Relaxed structures from a DFT study of octafluorocyclobutane adsorbed on bare Si0.5Ge0.5(100), with buckled dimers (p(2×2))

They can include metastable forms and reference structures, such as a clean host or a free molecule. Learned potentials proposed many of the starting structures, and made any amorphous part.

A slab (C4F8Ge28H16Si28), relaxed in r2SCAN+rVV10 with the first 32 atoms held:
84
Lattice="11.0667 0 0 0 11.0667 0 0 0 31" pbc="T T F"
H 3.598 0.842 5.015
H 9.121 0.841 5.006
H 4.704 1.916 5.021
H 10.257 1.954 5.036
H 0.807 3.582 5.037
H 6.372 3.599 5.017
H 1.93 4.685 5.029
H 7.483 4.721 5.046
H 9.133 6.326 5.044
H 3.584 6.371 5
H 4.724 7.489 5.036
H 10.237 7.505 5.044
H 0.831 9.102 5.049
H 6.342 9.119 5.042
H 1.928 10.234 5.017
H 7.467 10.225 5.018
Ge 2.767 0 5.959
Ge 8.3 0 5.959
Si 0 2.767 5.959
Ge 5.533 2.767 5.959
Ge 2.767 5.533 5.959
Si 8.3 5.533 5.959
Si 0 8.3 5.959
Si 5.533 8.3 5.959
Si 1.383 1.383 7.343
Ge 6.917 1.383 7.343
Si 4.15 4.15 7.343
Ge 9.683 4.15 7.343
Si 1.383 6.917 7.343
Si 6.917 6.917 7.343
Ge 4.15 9.683 7.343
Ge 9.683 9.683 7.343
Si 2.71 2.829 8.671
Si 0.041 5.525 8.702
Ge 5.546 5.516 8.724
Ge 2.772 8.252 8.739
Si 8.242 8.326 8.687
Si 5.54 11.063 8.717
Ge 0.008 0.03 8.765
Ge 8.35 2.714 8.787
Ge 4.098 1.409 9.978
Ge 9.643 6.917 9.974
Si 1.421 9.676 10.047
Si 1.348 4.144 10.137
Si 6.958 4.138 10.056
Si 9.732 1.377 10.242
Ge 4.184 6.899 10.228
Ge 6.891 9.688 10.175
Si 2.772 11.053 11.349
Ge 5.542 2.774 11.406
Si 8.282 5.541 11.355
Ge 11.055 8.32 11.391
Si 0.04 2.763 11.58
Ge 2.725 5.491 11.621
Si 5.54 8.309 11.637
Ge 8.347 11.05 11.658
Si 1.485 1.317 12.828
Si 7.016 6.881 12.848
Si 4.061 9.739 12.846
Ge 9.615 4.2 12.876
Ge 6.987 1.523 13.035
Ge 4.054 3.982 13.039
Ge 1.452 7.079 13.017
Si 9.639 9.504 12.992
Si 4.859 0.704 13.644
Si 6.17 4.846 13.631
Si 0.648 10.347 13.601
Si 10.39 6.304 13.663
Ge 3.107 2.18 14.522
Ge 7.881 3.337 14.53
Ge 8.652 7.812 14.488
Ge 2.404 8.878 14.497
F 10.751 1.712 15.678
F 8.574 0.18 15.941
F 10.565 9.681 16.773
C 10.314 1.612 16.947
C 9.157 0.556 17.082
F 1.377 0.426 17.289
F 10.076 2.818 17.449
C 10.187 10.597 17.679
C 0.177 0.684 17.808
F 8.234 0.926 17.974
F 9.828 10.001 18.812
F 0.298 1.122 19.066

A slab (C4F8Ge28H16Si28), relaxed in r2SCAN+rVV10 with the first 32 atoms held:
84
Lattice="11.0667 0 0 0 11.0667 0 0 0 31" pbc="T T F"
H 3.598 0.842 5.015
H 9.121 0.841 5.006
H 4.704 1.916 5.021
H 10.257 1.954 5.036
H 0.807 3.582 5.037
H 6.372 3.599 5.017
H 1.93 4.685 5.029
H 7.483 4.721 5.046
H 9.133 6.326 5.044
H 3.584 6.371 5
H 4.724 7.489 5.036
H 10.237 7.505 5.044
H 0.831 9.102 5.049
H 6.342 9.119 5.042
H 1.928 10.234 5.017
H 7.467 10.225 5.018
Ge 2.767 0 5.959
Ge 8.3 0 5.959
Si 0 2.767 5.959
Ge 5.533 2.767 5.959
Ge 2.767 5.533 5.959
Si 8.3 5.533 5.959
Si 0 8.3 5.959
Si 5.533 8.3 5.959
Si 1.383 1.383 7.343
Ge 6.917 1.383 7.343
Si 4.15 4.15 7.343
Ge 9.683 4.15 7.343
Si 1.383 6.917 7.343
Si 6.917 6.917 7.343
Ge 4.15 9.683 7.343
Ge 9.683 9.683 7.343
Si 2.71 2.83 8.672
Si 0.043 5.526 8.7
Ge 5.545 5.516 8.724
Ge 2.772 8.252 8.74
Si 8.241 8.327 8.686
Si 5.538 11.063 8.718
Ge 0.008 0.03 8.765
Ge 8.349 2.714 8.786
Ge 4.097 1.41 9.983
Ge 9.646 6.92 9.97
Si 1.422 9.68 10.047
Si 1.351 4.147 10.137
Si 6.958 4.139 10.055
Si 9.731 1.377 10.24
Ge 4.183 6.899 10.23
Ge 6.884 9.684 10.175
Si 8.287 5.543 11.345
Ge 5.542 2.778 11.409
Ge 11.059 8.321 11.389
Si 2.771 11.054 11.357
Si 0.041 2.768 11.573
Ge 2.729 5.49 11.627
Si 5.539 8.303 11.644
Ge 8.34 11.049 11.651
Si 1.478 1.327 12.829
Si 7.02 6.867 12.842
Ge 9.613 4.198 12.869
Si 4.056 9.734 12.855
Ge 6.984 1.522 13.033
Ge 4.061 3.984 13.048
Ge 1.446 7.076 13.018
Si 9.626 9.5 12.984
Si 4.856 0.7 13.647
Si 6.188 4.825 13.637
Si 0.624 10.362 13.592
Si 10.386 6.299 13.661
Ge 3.107 2.181 14.524
Ge 7.904 3.315 14.546
Ge 8.646 7.807 14.484
Ge 2.37 8.894 14.482
F 5.19 7.264 15.651
F 3.008 5.734 15.907
F 4.97 4.171 16.799
C 4.737 7.179 16.915
C 3.574 6.129 17.05
F 6.854 5.982 17.286
F 4.499 8.391 17.403
C 4.59 5.109 17.68
C 5.654 6.257 17.797
F 2.638 6.519 17.921
F 4.213 4.543 18.822
F 5.774 6.714 19.048

A slab (C4F8Ge28H16Si28), relaxed in r2SCAN+rVV10 with the first 32 atoms held:
84
Lattice="11.0667 0 0 0 11.0667 0 0 0 31" pbc="T T F"
H 3.598 0.842 5.015
H 9.121 0.841 5.006
H 4.704 1.916 5.021
H 10.257 1.954 5.036
H 0.807 3.582 5.037
H 6.372 3.599 5.017
H 1.93 4.685 5.029
H 7.483 4.721 5.046
H 9.133 6.326 5.044
H 3.584 6.371 5
H 4.724 7.489 5.036
H 10.237 7.505 5.044
H 0.831 9.102 5.049
H 6.342 9.119 5.042
H 1.928 10.234 5.017
H 7.467 10.225 5.018
Ge 2.767 0 5.959
Ge 8.3 0 5.959
Si 0 2.767 5.959
Ge 5.533 2.767 5.959
Ge 2.767 5.533 5.959
Si 8.3 5.533 5.959
Si 0 8.3 5.959
Si 5.533 8.3 5.959
Si 1.383 1.383 7.343
Ge 6.917 1.383 7.343
Si 4.15 4.15 7.343
Ge 9.683 4.15 7.343
Si 1.383 6.917 7.343
Si 6.917 6.917 7.343
Ge 4.15 9.683 7.343
Ge 9.683 9.683 7.343
Si 2.71 2.83 8.672
Si 0.041 5.526 8.703
Ge 5.543 5.516 8.722
Ge 2.771 8.253 8.741
Si 8.242 8.328 8.684
Si 5.538 11.063 8.719
Ge 0.009 0.03 8.764
Ge 8.35 2.715 8.788
Ge 4.091 1.406 9.982
Ge 9.639 6.917 9.971
Si 1.417 9.676 10.049
Si 1.351 4.146 10.139
Si 6.951 4.136 10.053
Si 9.736 1.379 10.239
Ge 4.184 6.898 10.228
Ge 6.89 9.686 10.175
Si 8.271 5.543 11.345
Ge 5.538 2.77 11.406
Ge 11.054 8.315 11.39
Si 2.761 11.055 11.358
Si 0.042 2.767 11.58
Ge 2.729 5.491 11.627
Si 5.541 8.304 11.637
Ge 8.351 11.049 11.651
Si 1.481 1.328 12.846
Si 4.063 9.738 12.84
Ge 9.612 4.213 12.855
Si 7.018 6.881 12.853
Ge 7.001 1.526 13.029
Ge 4.067 3.986 13.045
Ge 1.455 7.082 13.018
Si 9.642 9.506 12.989
Si 4.877 0.698 13.628
Si 6.188 4.839 13.644
Si 0.645 10.356 13.612
Si 10.389 6.313 13.651
Ge 3.138 2.17 14.517
Ge 7.913 3.327 14.534
Ge 8.655 7.818 14.491
Ge 2.406 8.883 14.492
F 0.343 3.834 15.675
F 2.542 5.336 15.974
F 0.58 6.926 16.819
C 0.772 3.916 16.947
C 1.945 4.951 17.105
F 9.729 5.14 17.274
F 0.985 2.701 17.44
C 0.929 5.986 17.711
C 10.915 4.851 17.809
F 2.856 4.55 17.998
F 1.289 6.551 18.86
F 10.765 4.398 19.058

A slab (C4F8Ge28H16Si28), relaxed in r2SCAN+rVV10 with the first 32 atoms held:
84
Lattice="11.0667 0 0 0 11.0667 0 0 0 31" pbc="T T F"
H 3.598 0.842 5.015
H 9.121 0.841 5.006
H 4.704 1.916 5.021
H 10.257 1.954 5.036
H 0.807 3.582 5.037
H 6.372 3.599 5.017
H 1.93 4.685 5.029
H 7.483 4.721 5.046
H 9.133 6.326 5.044
H 3.584 6.371 5
H 4.724 7.489 5.036
H 10.237 7.505 5.044
H 0.831 9.102 5.049
H 6.342 9.119 5.042
H 1.928 10.234 5.017
H 7.467 10.225 5.018
Ge 2.767 0 5.959
Ge 8.3 0 5.959
Si 0 2.767 5.959
Ge 5.533 2.767 5.959
Ge 2.767 5.533 5.959
Si 8.3 5.533 5.959
Si 0 8.3 5.959
Si 5.533 8.3 5.959
Si 1.383 1.383 7.343
Ge 6.917 1.383 7.343
Si 4.15 4.15 7.343
Ge 9.683 4.15 7.343
Si 1.383 6.917 7.343
Si 6.917 6.917 7.343
Ge 4.15 9.683 7.343
Ge 9.683 9.683 7.343
Si 2.709 2.829 8.671
Si 0.041 5.525 8.701
Ge 5.546 5.516 8.724
Ge 2.772 8.252 8.74
Si 8.242 8.328 8.686
Si 5.54 11.063 8.717
Ge 0.008 0.029 8.765
Ge 8.349 2.715 8.788
Ge 4.094 1.407 9.979
Ge 9.64 6.915 9.972
Si 1.418 9.674 10.048
Si 1.349 4.144 10.136
Si 6.953 4.137 10.058
Si 9.732 1.377 10.241
Ge 4.186 6.901 10.228
Ge 6.891 9.69 10.175
Ge 5.536 2.772 11.407
Si 8.277 5.542 11.353
Ge 11.05 8.316 11.389
Si 2.767 11.053 11.352
Si 0.041 2.763 11.577
Ge 2.727 5.491 11.62
Si 5.542 8.311 11.637
Ge 8.348 11.051 11.66
Si 1.483 1.32 12.833
Si 4.065 9.745 12.844
Ge 9.62 4.206 12.867
Si 7.019 6.886 12.851
Ge 6.989 1.53 13.034
Ge 4.054 3.984 13.043
Ge 1.458 7.083 13.015
Si 9.643 9.504 12.991
Si 4.863 0.709 13.646
Si 6.172 4.851 13.631
Si 0.65 10.349 13.604
Si 10.397 6.308 13.655
Ge 3.106 2.181 14.529
Ge 7.887 3.348 14.522
Ge 8.662 7.811 14.491
Ge 2.409 8.881 14.495
F 10.29 1.262 15.67
F 7.966 11.006 15.951
C 9.836 1.126 16.922
F 10.9 10.031 16.859
C 8.38 0.549 17.075
F 7.45 1.39 17.514
F 10.006 2.262 17.601
C 10.388 10.946 17.7
F 8.554 9.319 17.957
C 8.923 10.584 18.128
F 0.181 0.132 18.681
F 8.664 10.98 19.382
